Relaxed structures: amorphous Hf77Al23 oxynitride with 43% N

A learned potential made each cell by melting and quenching, and DFT then relaxed it at 0 K.

A cell of the glass, with its volume free (Al9Hf31N27O35), relaxed in r2SCAN+rVV10:
102
Lattice="10.7977 0 0 0 10.7977 0 0 0 10.7977" pbc="T T T"
Hf 1.978 1.01 0.003
O 1.709 7.934 0.146
N 3.826 1.959 0.333
Hf 5.243 6.185 0.435
Hf 10.648 3.624 0.465
O 4.893 8.258 0.522
O 10.321 9.802 0.581
Hf 8.705 6.247 0.953
Hf 7.058 3.315 1.168
Hf 9.632 0.854 1.309
O 2.267 4.249 1.383
Hf 1.39 6.18 1.362
Hf 6.846 9.112 1.439
N 0.645 1.866 1.483
Hf 3.106 8.945 1.604
N 10.334 5.217 1.911
N 7.216 5.209 2.004
O 2.464 0.043 2.071
Hf 4.377 1.188 2.077
Al 10.47 8.907 2.128
O 7.92 10.72 2.053
N 8.75 2.566 2.199
O 4.573 5.616 2.231
N 8.842 8.041 2.17
N 5.147 10.119 2.256
N 1.268 8.149 2.601
N 5.95 2.335 2.71
Al 1.449 1.197 2.951
O 10.591 10.555 2.988
Hf 3.241 4.348 3.244
O 2.992 2.245 3.336
O 3.832 8.087 3.318
O 2.082 5.851 3.395
O 6.526 8.093 3.405
Hf 9.062 4.357 3.527
Hf 7.645 1.216 3.67
Hf 6.055 6.001 3.731
Al 8.362 7.801 3.937
Al 5.195 9.308 3.948
Al 5.721 2.908 4.503
N 8.126 6.031 4.454
Hf 2.044 7.638 4.5
N 4.837 4.448 4.572
O 1.393 1.023 4.714
O 6.551 10.494 4.729
N 7.511 3.086 4.837
N 10.27 3.734 4.982
Hf 10.614 10.512 4.957
N 8.961 0.799 5.233
Al 2.806 2.012 5.249
N 0.47 6.567 5.286
N 9.083 8.893 5.27
O 4.65 1.723 5.363
O 2.315 3.775 5.44
O 4.253 9.277 5.467
Al 0.763 4.83 5.696
O 1.089 9.112 5.699
N 5.819 6.515 5.759
Hf 9.036 2.68 6.208
Hf 7.728 10.161 6.365
Hf 7.651 5.72 6.481
Hf 10.436 7.832 6.533
Hf 4.546 4.933 6.609
N 3.227 6.47 6.645
Hf 4.804 7.964 6.768
O 2.883 1.658 7.054
Al 4.642 1.546 7.187
O 10.773 1.828 7.254
O 5.515 3.022 7.54
N 8.511 4.164 7.61
N 0.686 4.842 7.595
N 8.836 6.866 7.617
N 6.508 8.904 7.687
N 7.954 1.017 7.804
Hf 1.578 3.036 7.871
O 6.111 5.451 8.034
O 0.839 7.55 8.242
O 3.269 4.277 8.343
N 9.505 9.483 8.304
O 5.129 0.443 8.494
Hf 9.887 0.709 8.622
Hf 2.414 6.3 8.565
O 3.775 8.121 8.586
Hf 9.89 5.443 8.803
Hf 6.927 3.756 8.864
Hf 8.001 8.22 8.952
Al 6.792 0.713 9.197
O 0.949 10.728 9.324
Hf 4.775 9.454 9.581
Hf 0.337 8.818 9.738
N 1.486 2.804 9.849
O 9.65 7.307 10.132
O 6.869 2.117 10.23
O 9.621 1.702 10.32
O 0.675 5.352 10.296
O 6.814 10.005 10.259
Hf 3.33 3.834 10.418
N 8.749 4.457 10.384
O 5.618 4.286 10.537
N 3.432 5.957 10.451
O 3.25 10.131 10.577
O 7.09 7.323 10.738

A cell of the glass, with its volume free (Al9Hf29N25O34), relaxed in r2SCAN+rVV10:
97
Lattice="10.5959 0 0 0 10.5959 0 0 0 10.5959" pbc="T T T"
O 2.585 10.404 0.095
N 7.938 10.423 0.068
Hf 2.505 3.272 0.152
O 7.134 7.569 0.599
N 9.532 5.468 0.72
Hf 3.615 7.76 0.695
N 9.929 2.775 0.849
O 9.588 8.13 1.027
O 0.202 0.138 1.06
Hf 5.314 5.075 1.102
Hf 5.192 1.957 1.275
N 1.754 4.777 1.339
Hf 6.525 9.401 1.307
N 7.12 2.505 1.389
Hf 8.756 1.228 1.471
Al 8.344 6.613 1.535
O 2.934 2.044 1.85
O 4.916 0.044 1.986
O 7.088 5.292 1.999
Hf 2.104 0.104 2.09
Hf 10.482 4.2 2.092
O 4.287 6.473 2.165
O 2.598 8.713 2.226
O 4.894 3.663 2.65
N 8.093 10.184 2.741
Hf 9.738 8.993 2.788
O 5.918 8.509 3.067
Hf 7.325 3.627 3.343
O 8.403 7.341 3.296
O 0.639 10.173 3.428
Hf 2.903 3.64 3.484
O 8.82 2.033 3.579
O 0.945 3.133 3.669
N 9.186 4.618 3.731
O 0.354 7.546 3.82
Al 4.19 6.626 3.947
O 2.937 0.031 4.034
Hf 4.949 10.141 4.014
N 6.053 1.312 4.201
O 3.011 5.403 4.288
Al 6.944 7.668 4.359
Hf 1.772 8.841 4.47
Hf 7.88 0.448 4.602
O 5.752 6.379 4.701
O 3.77 8.224 4.739
Hf 9.696 6.339 4.883
O 3.356 2.511 5.037
Hf 10.074 3.022 5.056
O 9.336 9.801 5.251
N 6.82 3.744 5.396
O 6.595 9.163 5.395
Hf 5.251 2.39 5.806
O 4.535 0.109 5.993
N 8.052 6.922 6.012
O 8.688 1.789 6.165
O 10.124 4.678 6.2
N 1.306 9.69 6.245
Hf 2.604 0.813 6.423
N 0.712 1.873 6.466
Hf 6.407 5.432 6.542
O 0.149 7.142 6.612
Hf 4.304 8.722 6.781
Hf 10.044 0.138 6.893
O 2.928 7.245 7.128
Al 7.358 8.38 7.05
Al 7.721 2.961 7.273
N 4.775 4.517 7.387
N 6.132 2.053 7.648
O 3.357 2.23 7.683
N 5.694 7.574 7.685
Hf 9.34 6.067 7.803
N 8.092 9.913 7.834
Hf 1.356 8.351 7.931
Hf 1.2 3.285 8.021
N 7.741 4.678 8.05
N 3.19 9.839 8.071
Hf 3.784 5.909 8.424
Al 4.756 2.988 8.558
O 8.537 2.15 8.816
O 7.961 7.477 8.777
N 0.126 9.932 8.792
Hf 7.129 0.721 8.94
N 10.354 4.561 8.916
N 2.321 4.684 9.124
O 10.465 7.296 9.113
N 1.335 2.087 9.555
Al 6.164 7.5 9.564
Al 4.017 10.257 9.642
Hf 9.133 8.925 9.705
O 2.275 7.393 9.851
Al 0.975 0.389 10.023
O 5.229 0.932 9.965
Hf 8.851 3.866 10.044
N 4.889 6.265 10.135
Hf 0.842 5.827 10.23
N 4.579 3.417 10.439
N 5.062 8.905 10.395

A cell of the glass, with its volume free (Al9Hf31N27O35), relaxed in r2SCAN+rVV10:
102
Lattice="10.7782 0 0 0 10.7782 0 0 0 10.7782" pbc="T T T"
Hf 6.031 3.556 0.082
O 10.454 4.558 0.126
Hf 7.554 6.4 0.075
O 3.187 5.672 0.274
Hf 4.711 10.11 0.344
O 9.258 10.094 0.278
Al 8.928 3.336 0.495
Al 2.907 1.695 0.734
N 1.141 7.943 0.655
O 5.839 5.355 0.984
O 2.774 10.69 1.158
Al 0.959 3.515 1.269
Hf 10.571 6.362 1.339
N 4.024 8.299 1.284
O 4.669 2.457 1.354
O 6.946 7.734 1.434
Hf 7.663 9.627 1.509
O 7.424 2.908 1.585
N 10.109 2.7 1.747
O 8.671 5.786 1.865
Hf 4.259 6.269 1.958
O 1.094 5.018 2.206
Hf 2.12 8.908 2.195
Hf 10.309 0.706 2.358
N 2.166 2.402 2.351
N 5.844 10.388 2.382
O 8.36 0.571 2.452
Hf 6.47 1.547 2.8
Al 3.803 3.12 2.878
Al 4.914 8.936 2.937
O 8.706 8.642 3.026
O 3.884 4.821 3.229
O 10.77 7.094 3.217
O 0.576 9.827 3.183
Hf 7.563 6.835 3.339
O 2.633 7.133 3.303
Hf 9.163 3.207 3.584
N 5.495 7.31 3.585
O 3.481 9.631 3.74
Al 1.403 2.246 4.045
O 5.042 2.53 3.991
N 10.444 1.659 4.121
Hf 1.3 5.72 4.142
N 7.645 4.886 4.256
N 7.576 2.035 4.504
O 10.296 4.554 4.612
Hf 10.118 8.51 4.559
O 2.014 3.737 4.779
O 2.324 1.228 5.134
N 8.421 7.361 5.21
Hf 6.426 3.642 5.294
Hf 4.478 6.85 5.31
Hf 2.558 10.005 5.45
O 0.343 6.919 5.69
O 2.615 5.87 5.79
O 8.93 9.862 5.817
Hf 8.961 5.51 5.853
Al 3.143 4.205 6.048
O 4.835 4.832 6.015
O 0.639 9.568 5.951
Hf 7.55 0.622 6.132
N 3.395 8.346 6.261
N 5.946 7.391 6.649
Al 2.302 1.609 6.838
O 6.193 2.108 6.856
N 7.431 4.531 6.984
Al 10.23 10.615 7.03
Hf 7.885 8.21 7.058
Hf 1.773 7.182 7.239
N 3.582 0.2 7.263
N 8.832 1.23 7.492
N 3.034 3.119 7.503
N 6.698 10.009 7.506
O 9.159 6.639 7.638
Hf 4.851 9.017 7.65
N 0.886 0.914 7.724
Hf 5.685 5.732 8.022
O 10.011 3.645 8.206
Hf 4.775 1.97 8.298
Hf 8 3.049 8.278
N 3.736 6.475 8.395
O 9.411 9.512 8.37
N 1.242 5.765 8.687
N 1.448 8.639 8.731
Hf 2.312 10.482 8.999
N 4.942 3.958 9.149
Hf 10.072 5.506 9.066
O 6.736 7.028 9.127
Hf 0.231 2.057 9.301
Hf 2.86 4.538 9.284
Hf 8.011 0.108 9.355
O 6.59 1.898 9.445
N 3.958 9.176 9.474
O 3.873 1.046 9.98
O 9.101 1.928 10.064
N 7.864 4.383 10.06
Hf 2.866 7.525 10.1
Hf 10.575 8.869 10.074
O 0.708 0.228 10.216
N 1.83 2.925 10.422
N 9.487 7.108 10.384
N 6.641 10.086 10.52

A cell of the glass, with its volume free (Al9Hf29N25O34), relaxed in r2SCAN+rVV10:
97
Lattice="10.599 0 0 0 10.599 0 0 0 10.599" pbc="T T T"
O 10.315 3.248 0.005
N 3.148 10.592 0.016
O 8.307 7.293 0.235
O 5.839 0.865 0.335
Hf 3.167 6.242 0.507
Hf 1.617 9.225 0.552
O 5.22 6.229 0.892
Hf 9.864 1.498 1.129
O 7.88 2.047 1.067
Hf 1.548 3.532 1.133
Hf 4.077 1.176 1.466
Al 7.32 0.199 1.574
O 10.332 5.236 1.604
O 0.41 7.936 1.748
Hf 8.997 8.389 1.765
N 3.064 7.853 1.912
Hf 5.305 8.036 1.927
N 2.599 5.034 2.046
O 6.97 9.095 1.977
O 5.224 3.091 2.102
N 9.202 10.483 2.322
N 2.76 2.347 2.512
Al 6.894 2.722 2.471
O 1.606 10.394 2.475
N 0.074 2.658 2.636
N 4.578 10.189 2.719
Hf 1.216 6.409 2.904
Al 9.731 4.279 3.025
N 6.959 1.115 3.335
O 8.699 7.347 3.337
O 8.03 3.802 3.381
Hf 3.808 3.84 3.486
O 5.819 6.908 3.459
Hf 2.945 9.196 3.532
Hf 1.351 1.385 3.713
Al 5.724 10.581 4.151
Hf 8.692 0.097 4.306
N 10.557 5.399 4.281
O 2.622 5.292 4.52
O 1.51 7.828 4.465
O 2.386 2.79 4.995
N 5.363 3.599 5.028
N 4.197 8.486 5.038
O 9.85 9.164 5.003
O 10.372 1.164 5.104
Hf 9.479 7.067 5.131
N 7.045 9.465 5.052
O 2.266 10.531 5.149
Hf 7.437 3.267 5.343
Hf 6.178 7.504 5.277
Hf 3.014 6.86 5.729
N 5.005 0.543 5.764
Hf 1.034 4.287 5.806
O 7.975 1.413 5.998
N 7.849 6.417 6.075
Hf 0.877 9.34 6.178
N 9.47 3.855 6.32
Hf 3.66 1.915 6.416
Al 3.897 9.684 6.515
Al 5.304 4.546 6.643
N 4.815 6.314 6.615
O 10.511 7.651 6.906
Hf 6.778 10.469 6.869
Hf 9.983 1.998 7.035
N 1.829 5.557 7.135
O 6.962 4.1 7.206
N 2.517 8.302 7.21
Al 8.473 5.158 7.352
O 4.165 3.514 7.537
O 0.36 0.062 7.623
N 1.34 2.721 7.556
N 5.373 9.083 7.741
N 3.315 0.448 7.856
O 8.148 9.259 7.996
O 6.013 1.154 8.37
Hf 4.43 7.379 8.376
Hf 1.073 7.06 8.475
N 8.902 1.547 8.742
Hf 2.507 4.155 8.66
O 9.456 5.569 8.802
O 6.363 6.574 8.905
Hf 9.634 10.208 9.139
Hf 1.881 1.183 9.159
Hf 4.741 10.439 9.337
O 4.138 5.422 9.388
Hf 7.244 8.257 9.525
Hf 7.185 2.12 9.676
O 2.753 7.785 9.739
O 0.211 8.516 9.668
N 1.414 5.436 10.023
O 6.772 3.966 10.069
Al 5.832 5.367 10.074
N 2.694 2.753 10.202
Al 10.185 5.01 10.32
O 5.405 8.664 10.336
N 0.464 0.353 10.518
O 8.096 10.063 10.529

A cell of the glass, with its volume free (Al9Hf31N27O35), relaxed in r2SCAN+rVV10:
102
Lattice="10.6617 0 0 0 10.6617 0 0 0 10.6617" pbc="T T T"
O 9.72 2.581 0.121
O 7.384 9.773 0.145
Hf 5.533 3.788 0.226
Hf 0.367 4.256 0.26
O 6.149 5.729 0.251
Hf 5.91 8.028 0.321
N 2.415 4.365 0.728
Hf 8.376 6.101 0.707
Hf 0.114 0.888 0.849
O 9.643 7.873 0.92
Hf 3.457 0.524 0.957
O 1.773 7.651 1.128
O 4.317 7.096 1.397
O 10.237 5.542 1.545
Hf 8.143 2.512 1.599
O 1.617 0.12 1.886
N 7.099 7.497 1.96
Hf 8.454 9.411 1.969
N 9.181 0.703 2.145
O 0.666 2.905 2.089
O 4.859 4.142 2.1
N 7.663 4.536 2.079
O 3.44 1.933 2.497
O 6.511 1.88 2.614
Hf 5.731 6.052 2.686
N 3.926 9.874 2.683
Hf 2.437 4.092 2.761
Hf 0.13 7.068 2.809
Hf 2.996 7.909 2.901
N 2.021 6.042 3.432
N 9.608 8.646 3.5
N 7.169 9.759 3.509
Al 0.085 2.507 3.739
Hf 4.907 2.569 3.843
Hf 2.516 0.289 3.879
O 9 2.7 3.855
N 4.613 7.35 4.018
Hf 8.135 4.59 4.053
N 9.578 6.029 4.12
Hf 7.561 1.002 4.212
Hf 5.278 9.5 4.177
O 3.889 4.287 4.304
N 1.543 8.849 4.262
Hf 7.964 7.744 4.52
O 1.187 3.652 4.569
N 6.739 5.986 4.583
N 0.734 1.091 4.678
Hf 10.467 9.928 4.903
O 6.686 3.244 4.99
N 5.725 0.77 5.084
N 3.371 1.853 5.067
Hf 2.837 5.559 5.523
O 3.448 9.869 5.582
O 8.772 0.285 5.663
Al 5.424 6.802 5.744
O 6.274 8.483 5.676
Al 1.852 2.482 5.846
Al 10.072 6.407 5.823
N 1.148 6.572 6.386
O 3.688 7.27 6.429
N 8.762 7.568 6.36
Hf 2.079 8.46 6.506
Hf 4.32 0.75 6.569
O 4.836 5.198 6.666
O 0.42 9.762 6.805
Hf 6.089 3.41 6.943
O 2.198 4.056 6.906
O 9.583 5.053 6.955
Al 8.475 0.667 7.349
Al 6.525 8.907 7.364
O 2.158 1.483 7.459
O 6.314 7.1 7.59
N 7.185 1.883 7.78
O 4.501 2.465 7.761
N 5.107 9.981 7.941
Hf 0.715 5.137 7.952
O 9.834 1.511 8.128
Hf 8.295 6.381 8.098
N 7.773 9.907 8.267
N 6.901 4.628 8.358
Al 5.288 5.821 8.4
Hf 0.818 0.229 8.463
N 2.122 9.08 8.682
O 9.796 7.73 8.849
Hf 2.925 2.805 9.045
Hf 8.42 3.117 9.062
O 1.007 3.475 9.084
Al 3.933 9.065 9.056
O 4.178 4.663 9.403
O 4.471 7.292 9.383
Hf 6.323 0.397 9.467
N 1.36 6.18 9.559
Al 8.711 9.038 9.583
N 9.265 5.026 9.692
O 7.577 7.477 9.827
O 1.931 1.17 10.118
Hf 0.679 8.107 10.071
N 10.323 10.088 10.106
O 4.318 2.111 10.461
N 7.061 2.384 10.499
N 4.728 9.868 10.564
Hf 3.05 6.113 10.652

A cell of the glass, with its volume free (Al9Hf29N25O34), relaxed in r2SCAN+rVV10:
97
Lattice="10.6571 0 0 0 10.6571 0 0 0 10.6571" pbc="T T T"
N 7.761 6.581 0.04
N 4.793 4.317 0.211
Al 2.541 0.362 0.42
O 1.905 3.84 0.395
Hf 10.175 0.052 0.494
O 1.277 7.684 0.533
N 5.18 7.107 0.657
Hf 3.297 7.897 0.694
Hf 5.275 2.277 0.785
O 8.082 3.362 0.846
O 10.407 5.652 0.775
Al 6.811 7.914 0.857
Al 7.199 10.378 1.261
Hf 8.494 5.282 1.387
N 1.139 0.89 1.497
O 5.617 0.313 1.636
N 3.254 9.706 1.592
N 8.636 0.644 1.905
O 3.578 2.38 2.014
Hf 4.725 5.46 2.003
O 10.422 9.235 2.065
Hf 1.54 2.849 2.172
Hf 0.743 6.668 2.293
Al 8.475 2.414 2.391
O 10.166 3.068 2.44
N 2.971 6.652 2.377
N 7.208 8.86 2.476
N 6.74 5.497 2.612
O 6.064 2.671 2.686
Hf 4.966 9.52 2.996
Hf 1.522 9.877 3.012
O 1.204 4.771 3.156
N 9.374 6.101 3.154
Hf 9.087 9.905 3.505
O 4.424 4.408 3.807
Hf 7.426 7.125 3.802
Hf 4.248 2.294 3.913
N 1.041 7.938 4.016
O 2.216 2.015 4.081
Hf 10.121 4.411 4.138
N 5.285 7.658 4.13
O 0.212 0.22 4.183
N 8.345 3.134 4.205
O 3.168 9.319 4.175
Hf 6.51 4.167 4.263
O 4.913 0.372 4.364
Hf 3.026 7.229 4.46
O 8.09 0.269 5.012
N 8.828 8.32 4.983
Al 1.091 1.336 5.412
N 6.951 5.773 5.498
O 5.51 2.783 5.557
O 0.263 3.015 5.599
Hf 0.019 7.437 5.785
Hf 8.76 2.028 5.944
O 1.851 6.214 5.9
O 9.978 5.493 5.951
Hf 4.076 9.994 6.01
Al 7.899 9.499 6.065
Hf 5.684 7.326 6.349
O 6.176 9.257 6.308
N 2.397 0.454 6.428
N 3.77 7.97 6.441
O 10.315 0.861 6.56
Al 5.525 2.09 7.178
Hf 8.029 5.346 7.258
O 7.22 1.621 7.386
N 8.945 3.477 7.378
Hf 0.269 4.116 7.513
O 4.83 0.457 7.631
N 0.766 8.301 7.597
Hf 2.508 6.921 7.74
N 8.54 9.472 7.75
O 4.271 2.891 8.082
N 6.817 6.973 8.078
Hf 10.454 10.288 8.078
O 1.725 2.786 8.17
Hf 2.87 1.163 8.279
O 9.483 6.264 8.278
O 4.196 5.728 8.448
O 6.98 4.339 8.809
N 1.561 5.337 8.784
Hf 7.262 0.036 8.869
Hf 8.521 7.782 9.135
Hf 3.231 4.085 9.327
O 2.923 8.12 9.35
N 9.168 0.87 9.437
Hf 8.348 2.834 9.357
O 10.159 3.708 9.521
N 1.486 10.526 9.533
Hf 5.895 5.848 9.636
Al 1.177 8.572 9.579
O 10.093 8.962 9.936
O 6.608 1.658 10.017
O 3.682 1.455 10.275
Al 0.628 4.784 10.262
N 7.21 9.338 10.377
